Relaxed structures: Pt3In2 with Pd on 2 of 12 Pt sites and Zn on 2 of 8 In sites

The cell and atoms relaxed within their starting symmetry. The learned potential PET-MAD chose the sites of any additives.

The crystal (In6Pd2Pt10Zn2), relaxed in r2SCAN:
{"group": "C2/m", "cell": {"a": 9.67, "b": 5.592, "c": 13.482, "beta": 90.26}, "sites": [["In", "4i", 0.1661, 0.5, 0.0839], ["In", "4i", 0.1661, 0.5, 0.4162], ["In", "4i", 0.1668, 0.5, 0.7512], ["Pd", "4i", 0.1639, 0, 0.0914], ["Pt", "4i", 0.1628, 0, 0.405], ["Pt", "8j", 0.0823, 0.2452, 0.9075], ["Pt", "8j", 0.083, 0.2458, 0.5933], ["Zn", "4i", 0.004, 0, 0.7505]]}
